Relaxed crystal structures

AcRh6Sn4 (P-6m2), relaxed in r2SCAN:
{"group": "P-6m2", "cell": {"a": 7.593, "c": 4.131}, "sites": [["Ac", "1a", 0, 0, 0], ["Rh", "3j", 0.5332, 0.4668, 0], ["Rh", "3k", 0.2036, 0.7964, 0.5], ["Sn", "1c", "1/3", "2/3", 0], ["Sn", "3k", 0.8005, 0.1995, 0.5]]}

MgNi2Sn2 (Pmmn), relaxed in r2SCAN:
{"group": "Pmmn", "origin": 2, "cell": {"a": 4.276, "b": 4.4, "c": 9.139}, "sites": [["Mg", "2a", 0.25, 0.25, 0.1705], ["Ni", "2b", 0.25, 0.75, 0.0093], ["Ni", "2b", 0.25, 0.75, 0.3348], ["Sn", "2a", 0.25, 0.25, 0.4929], ["Sn", "2a", 0.25, 0.25, 0.836]]}

RbPt4Sn12 (Im-3), relaxed in r2SCAN:
{"group": "Im-3", "cell": {"a": 9.517}, "sites": [["Rb", "2a", 0, 0, 0], ["Pt", "8c", 0.25, 0.25, 0.25], ["Sn", "24g", 0, 0.1591, 0.345]]}
